Relaxed structures: Im-3m Na(100) on Pbcn FeAl3Si2(001)

2 cells of Na(100) on 1 of FeAl3Si2(001), with [011] along [100]; the film is strained by +1.7% and +1.6% in the plane and −1.6% along its normal. The learned potential PET-MAD placed the film on the substrate, for up to three pairs of terminations. DFT then relaxed up to 6 Å on each side of the interface, with the rest of the substrate held and the rest of the film rigid, and the same atoms of each slab alone.

The interface (Al18Fe6Na12Si12), relaxed in r2SCAN+rVV10:
48
Lattice="6.0116 0 0 0 6.0138 0 0 0 38.4" pbc="T T F"
Al 5.116 2.239 7.038
Al 3.898 5.245 7.043
Si 2.075 1.048 7.307
Si 0.932 4.057 7.314
Fe 0.033 0.108 8.085
Fe 2.979 3.115 8.085
Si 4.014 1.059 8.972
Si 5.004 4.059 8.971
Al 0.799 2.217 9.163
Al 2.209 5.23 9.165
Al 3.003 2.993 10.407
Al 0 5.995 10.407
Al 3.848 0.801 11.684
Al 5.169 3.808 11.684
Si 0.983 1.973 11.852
Si 2.023 4.98 11.852
Fe 3.006 2.938 12.748
Fe 0 5.945 12.748
Si 5.029 1.973 13.644
Si 3.989 4.98 13.644
Al 2.163 0.801 13.812
Al 0.843 3.808 13.812
Al 5.992 0 15.09
Al 3.024 3.007 15.09
Al 5.17 2.204 16.395
Al 3.845 5.21 16.395
Si 1.998 1.051 16.536
Si 1.005 4.058 16.536
Fe 5.976 0.09 17.418
Fe 3.038 3.097 17.418
Si 3.909 1.048 18.325
Si 5.104 4.054 18.324
Al 0.933 2.219 18.505
Al 2.069 5.226 18.504
Al 5.832 0.11 19.905
Al 3.18 3.118 19.905
Na 2.927 0.247 21.239
Na 0.068 3.251 21.239
Na 3.052 3.242 23.148
Na 5.943 0.233 23.15
Na 2.957 0.233 25.303
Na 0.018 3.239 25.303
Na 5.994 0.236 27.511
Na 2.988 3.243 27.511
Na 2.976 0.221 29.559
Na 5.982 3.228 29.559
Na 5.982 0.225 31.615
Na 2.977 3.232 31.615

The strained slab of Im-3m Na(100) alone (Na12), relaxed in r2SCAN+rVV10:
12
Lattice="6.0116 0 0 0 6.0138 0 0 0 24" pbc="T T F"
Na 2.982 0.216 6.668
Na 5.988 3.223 6.668
Na 5.987 0.216 8.796
Na 2.981 3.223 8.796
Na 2.981 0.215 10.888
Na 5.987 3.222 10.888
Na 5.987 0.215 13.027
Na 2.981 3.222 13.027
Na 2.969 0.2 15.075
Na 5.975 3.207 15.075
Na 5.975 0.204 17.13
Na 2.969 3.211 17.13

The interface (Al18Fe6Na12Si12), relaxed in r2SCAN+rVV10:
48
Lattice="6.0116 0 0 0 6.0138 0 0 0 38.4" pbc="T T F"
Al 2.734 3.013 6.709
Al 5.151 2.199 7.93
Al 3.941 5.255 7.949
Si 2.029 1.007 8.2
Si 0.917 4.112 8.251
Fe 0.021 0.113 9.05
Fe 3.007 3.127 9.121
Si 4.006 1.086 9.91
Si 5.004 4.065 9.93
Al 0.827 2.229 10.097
Al 2.227 5.239 10.135
Al 2.987 2.997 11.409
Al 0.003 6.006 11.378
Al 3.848 0.801 12.672
Al 5.169 3.808 12.672
Si 0.983 1.973 12.84
Si 2.023 4.98 12.84
Fe 3.006 2.938 13.736
Fe 0 5.945 13.736
Si 5.029 1.973 14.632
Si 3.989 4.98 14.632
Al 2.163 0.801 14.8
Al 0.843 3.808 14.8
Al 3.028 2.999 16.066
Al 5.99 6.002 16.09
Al 5.218 2.24 17.342
Al 3.823 5.204 17.358
Si 1.993 1.06 17.518
Si 1.044 4.089 17.555
Fe 5.98 0.105 18.424
Fe 3.041 3.113 18.368
Si 3.901 1.066 19.153
Si 5.121 4.056 19.235
Al 0.947 2.17 19.506
Al 2.066 5.246 19.578
Al 3.256 3.08 20.856
Na 5.126 0.178 21.505
Na 0.385 3.428 22.179
Na 2.18 0.54 22.687
Na 3.728 3.533 23.878
Na 4.747 0.594 25.438
Na 1.059 3.736 25.736
Na 1.379 0.69 27.89
Na 4.385 3.697 27.89
Na 4.373 0.675 29.938
Na 1.367 3.682 29.938
Na 1.367 0.679 31.993
Na 4.373 3.686 31.993

The interface (Al18Fe6Na12Si12), relaxed in r2SCAN+rVV10:
48
Lattice="6.0116 0 0 0 6.0138 0 0 0 38.4" pbc="T T F"
Al 0.459 0.04 6.937
Al 2.578 3.066 6.944
Al 5.091 2.245 8.207
Al 3.928 5.256 8.212
Si 2.11 1.073 8.598
Si 0.903 4.074 8.601
Fe 0.028 0.127 9.383
Fe 2.986 3.136 9.39
Si 4.05 1.097 10.248
Si 4.972 4.097 10.247
Al 0.775 2.235 10.453
Al 2.235 5.25 10.454
Al 2.981 2.996 11.717
Al 0.02 5.997 11.714
Al 3.848 0.801 12.992
Al 5.169 3.808 12.992
Si 0.983 1.973 13.16
Si 2.023 4.98 13.16
Fe 3.006 2.938 14.057
Fe 0 5.945 14.057
Si 5.029 1.973 14.953
Si 3.989 4.98 14.953
Al 2.167 0.791 15.124
Al 0.838 3.798 15.124
Al 3.02 2.988 16.397
Al 5.997 5.995 16.397
Al 5.225 2.235 17.634
Al 3.793 5.242 17.634
Si 1.979 1.084 17.875
Si 1.029 4.091 17.875
Fe 5.985 0.124 18.711
Fe 3.034 3.131 18.711
Si 3.934 1.076 19.456
Si 5.084 4.082 19.457
Al 0.908 2.243 19.844
Al 2.099 5.25 19.845
Na 3.393 2.992 21.705
Na 5.624 6.002 21.705
Na 2.682 0.064 23.276
Na 0.323 3.075 23.268
Na 5.845 0.098 25.377
Na 3.17 3.104 25.377
Na 3.004 0.106 27.57
Na 6.01 3.113 27.57
Na 5.998 0.092 29.618
Na 2.992 3.099 29.618
Na 2.992 0.096 31.674
Na 5.998 3.103 31.674
